Relaxed structures from a DFT study of the aqueous equilibrium [As(OH)3] + H3PO4 ⇌ [As(H2PO4)(OH)2] + H2O; ligand, in any protonation state: phosphate

They can include metastable forms and fragments. Learned potentials proposed many of the starting structures.

A dissolved species (3 H, 4 O and 1 P atoms, singlet), relaxed in B3LYP-D4 in a continuum of water:
8
pbc="F F F"
O -1.095 1.147 0.481
P -0.102 0.105 0.166
O 0.506 0.229 -1.295
O 1.183 0.012 1.072
O -0.608 -1.381 0.352
H -0.096 0.613 -1.957
H 1.751 0.804 1.073
H -1.539 -1.531 0.109

A dissolved species with 12 outer waters (27 H, 16 O and 1 P atoms, singlet), relaxed in B3LYP-D4 in a continuum of water:
44
pbc="F F F"
O -0.199 1.158 -0.725
P 1.207 0.93 -1.19
O 2.134 0.486 0.009
O 1.335 -0.139 -2.325
O 1.9 2.17 -1.82
H 1.701 -0.176 0.673
H 0.923 -1.061 -2.126
H 1.649 3.102 -1.434
O 1.36 3.995 1.742
H 2.2 3.476 1.745
H 0.665 3.31 1.863
O -3.198 -1.796 -2.752
H -2.772 -1.53 -1.901
H -4.026 -2.231 -2.498
O 1.339 4.458 -0.892
H 0.455 4.745 -1.17
H 1.29 4.352 0.103
O 1.627 -3.479 0.332
H 1.186 -4.278 0.659
H 1.141 -3.232 -0.492
O 0.247 -2.395 -1.759
H -0.522 -2.033 -1.242
H -0.169 -2.828 -2.548
O -2.883 0.954 2.813
H -2.023 1.346 2.522
H -2.945 1.153 3.76
O -1.761 -1.109 -0.515
H -1.286 -0.246 -0.525
H -1.966 -1.313 0.431
O -0.44 1.838 1.91
H 0.155 1.215 2.357
H -0.384 1.585 0.954
O 1.085 -1.175 1.644
H 0.12 -1.071 1.619
H 1.259 -2.068 1.242
O -1.218 -3.344 -3.858
H -1.447 -4.284 -3.808
H -2.014 -2.864 -3.515
O -2.417 -1.632 2.081
H -1.747 -2.018 2.666
H -2.593 -0.727 2.445
O 3.584 2.345 1.549
H 4.297 2.725 1.013
H 3.153 1.687 0.963

A dissolved species with 12 outer waters (27 H, 16 O and 1 P atoms, singlet), relaxed in B3LYP-D4 in a continuum of water:
44
pbc="F F F"
O -0.971 1.717 -0.943
P 0.217 1 -0.387
O -0.157 0.456 1.05
O 0.76 -0.174 -1.24
O 1.483 1.916 -0.255
H 0.402 -0.325 1.424
H 0.218 -1.07 -1.311
H 1.341 2.806 0.272
O -2.811 -0.651 1.26
H -1.977 -0.149 1.338
H -3.13 -0.4 0.366
O -0.415 -2.373 -1.455
H -0.753 -2.64 -0.555
H -1.213 -2.267 -2.039
O -3.245 0.275 -1.358
H -3.983 0.86 -1.59
H -2.451 0.861 -1.266
O 1.017 4.039 1.047
H 0.232 4.352 0.532
H 0.628 3.632 1.859
O -1.157 4.439 -0.581
H -1.987 4.64 -0.123
H -1.178 3.465 -0.738
O -2.584 -1.835 -2.971
H -3.29 -2.498 -2.918
H -2.908 -1.068 -2.436
O 3.946 0.525 -0.324
H 3.139 1.078 -0.262
H 4.567 0.914 0.31
O 2.126 -3.457 -1.715
H 1.198 -3.131 -1.744
H 2.501 -3.221 -2.577
O 1.095 -1.576 1.946
H 1.387 -1.519 2.869
H 1.915 -1.776 1.395
O -1.213 -2.934 1.056
H -1.874 -2.209 1.157
H -0.404 -2.574 1.478
O 3.197 -2.044 0.422
H 3.482 -1.151 0.117
H 2.863 -2.513 -0.381
O -0.181 2.543 3.034
H 0.381 2.284 3.78
H -0.214 1.754 2.456

A dissolved species with 12 outer waters (27 H, 16 O and 1 P atoms, singlet), relaxed in B3LYP-D4 in a continuum of water:
44
pbc="F F F"
O 0.096 0.585 0.275
P 1.443 0.093 0.704
O 1.452 -0.647 2.07
O 2.075 -0.875 -0.38
O 2.503 1.219 0.889
H 0.688 -1.403 2.266
H 1.437 -1.536 -0.817
H 2.368 2.075 0.318
O -1.197 -0.285 -1.94
H -2.063 -0.554 -1.562
H -0.712 0.085 -1.159
O -2.308 0.709 1.502
H -1.4 0.728 1.103
H -2.628 1.623 1.47
O 3.26 0.214 -2.714
H 2.89 -0.181 -1.896
H 3.119 -0.457 -3.398
O 2.206 3.329 -0.489
H 1.447 3.84 -0.169
H 1.98 3.07 -1.431
O -1.767 -0.444 3.966
H -0.958 0.043 4.246
H -2.05 0.024 3.146
O -1.527 -3.153 0.413
H -2.221 -2.496 0.176
H -0.848 -3.046 -0.286
O -3.295 -1.102 -0.291
H -4.26 -1.154 -0.363
H -3.102 -0.411 0.391
O -0.278 -2.295 2.638
H -0.768 -2.611 1.827
H -0.914 -1.726 3.147
O 0.73 0.743 4.457
H 0.763 1.704 4.333
H 1.1 0.37 3.63
O 1.764 2.525 -2.99
H 2.262 1.673 -2.973
H 0.831 2.283 -3.203
O -0.871 1.882 -3.575
H -0.975 1.614 -4.5
H -1.073 1.07 -3.046
O 0.365 -2.439 -1.556
H -0.239 -1.731 -1.905
H 0.672 -2.952 -2.32
